Relaxed crystal structures

GeIBr (R-3m), relaxed in HSE06+D3:
{"group": "R-3m", "cell": {"a": 4.086, "c": 38.957}, "sites": [["Ge", "6c", 0, 0, 0.0886], ["I", "6c", 0, 0, 0.3759], ["Br", "6c", 0, 0, 0.2057]]}

ZrNBr (R-3m), relaxed in HSE06+D3:
{"group": "R-3m", "cell": {"a": 3.603, "c": 28.704}, "sites": [["Zr", "6c", 0, 0, 0.1217], ["N", "6c", 0, 0, 0.1965], ["Br", "6c", 0, 0, 0.3868]]}

ZrBrCl (P-3m1), relaxed in HSE06+D3:
{"group": "P-3m1", "cell": {"a": 3.413, "c": 13.012}, "sites": [["Zr", "2d", "1/3", "2/3", 0.2402], ["Cl", "2d", "2/3", "1/3", 0.1115], ["Br", "2d", "2/3", "1/3", 0.3815]]}

TiBrCl (P-3m1), relaxed in HSE06+D3:
{"group": "P-3m1", "cell": {"a": 3.467, "c": 12.606}, "sites": [["Ti", "2d", "1/3", "2/3", 0.2388], ["Cl", "2d", "2/3", "1/3", 0.117], ["Br", "2d", "2/3", "1/3", 0.3747]]}

TiBrCl (P-3m1), no spin, relaxed in HSE06+D3:
{"group": "P-3m1", "cell": {"a": 3.284, "c": 12.568}, "sites": [["Ti", "2d", "1/3", "2/3", 0.2399], ["Cl", "2d", "2/3", "1/3", 0.1173], ["Br", "2d", "2/3", "1/3", 0.3755]]}

TaSBr (P-3m1), relaxed in HSE06+D3:
{"group": "P-3m1", "cell": {"a": 3.273, "c": 12.599}, "sites": [["Ta", "2d", "1/3", "2/3", 0.234], ["S", "2d", "2/3", "1/3", 0.1123], ["Br", "2d", "2/3", "1/3", 0.3787]]}

HfBrCl (P-3m1), relaxed in HSE06+D3:
{"group": "P-3m1", "cell": {"a": 3.364, "c": 13.111}, "sites": [["Hf", "2d", "1/3", "2/3", 0.2405], ["Cl", "2d", "2/3", "1/3", 0.1115], ["Br", "2d", "2/3", "1/3", 0.3819]]}

HfBrCl (R3m), relaxed in HSE06+D3:
{"group": "R3m", "cell": {"a": 3.365, "c": 19.64}, "sites": [["Hf", "3a", 0, 0, 0], ["Cl", "3a", 0, 0, 0.2471], ["Br", "3a", 0, 0, 0.4275]]}

ThBrCl (P-3m1), relaxed in r2SCAN+rVV10:
{"group": "P-3m1", "cell": {"a": 3.79, "c": 13.988}, "sites": [["Th", "2c", 0, 0, 0.2392], ["Cl", "2d", "2/3", "1/3", 0.103], ["Br", "2d", "2/3", "1/3", 0.3882]]}
